Relaxed point defects in CaMo3S4 (P-1)

Each is one defect in a periodic cell, named by the atoms that it adds and removes. Nearby atoms may have rearranged, and its site needn't be the most stable one. Unless it was free, the lattice is the bulk crystal's, which may come from another functional.

One S vacancy (Ca8Mo24S31), relaxed in r2SCAN:
63
Lattice="5.7349 6.279 6.9153 -6.1328 -7.7799 6.7914 13.8978 1.5381 -13.6225" pbc="T T T"
Ca 13.887 1.523 -13.472
S 12.489 -0.172 -11.713
S 15.082 2.633 -8.647
Mo 10.195 -2.302 -8.548
Mo 16.104 4.851 -8.455
S 11.382 -0.081 -8.123
S 8.174 -1.353 -7.603
Ca 6.921 0.771 -6.683
Mo 9.033 -3.331 -6.406
Mo 14.928 3.778 -6.416
Mo 10.226 -1.048 -6.204
Mo 16.091 6.012 -6.137
S 12.499 2.989 -5.969
S 9.274 1.663 -5.43
S 5.479 -0.955 -4.929
S 9.186 -2.127 -4.185
S 15.014 4.874 -4.176
Ca 10.491 0.473 -3.422
S 5.371 -4.074 -2.569
S 11.383 3.039 -2.479
S 8.219 1.732 -1.872
Mo 3.245 -3.07 -1.775
S 14.831 1.762 -1.695
Mo 9.224 3.979 -1.709
S 4.445 -0.862 -1.381
S 11.166 -0.739 -1.204
S 1.217 -2.122 -0.843
Mo 4.312 -5.167 -0.571
Mo 10.294 1.866 -0.527
Mo 5.465 -2.882 -0.382
Ca 6.915 -0.108 -0.206
Mo 11.414 4.179 -0.247
Mo 2.078 -4.085 0.374
Mo 8.009 2.873 0.368
Mo 3.258 -1.788 0.567
Mo 9.136 5.194 0.655
S 5.552 2.063 0.812
S 12.283 2.228 0.954
S 9.056 0.817 1.325
S 2.328 0.863 1.377
Mo 4.323 -3.888 1.763
S 5.407 -1.67 1.796
Mo 10.202 3.087 1.832
S 2.215 -2.878 2.568
S 8.049 4.032 2.601
Ca 3.502 -0.292 3.409
Ca 9.929 -0.367 3.508
S -1.608 -4.862 4.237
S 4.372 2.3 4.314
S 7.914 0.978 5.097
S 4.215 -1.559 5.585
S 1.012 -2.937 5.974
Mo -2.646 -5.959 6.236
Mo 3.268 1.171 6.278
Mo -1.451 -3.681 6.445
Mo 4.444 3.448 6.56
Ca -0.162 -0.7 6.701
S 5.298 1.481 7.723
S 2.092 0.104 8.141
Mo -2.609 -4.706 8.589
S -1.513 -2.481 8.636
Mo 3.242 2.356 8.651
Ca 2.848 -1.144 10.317
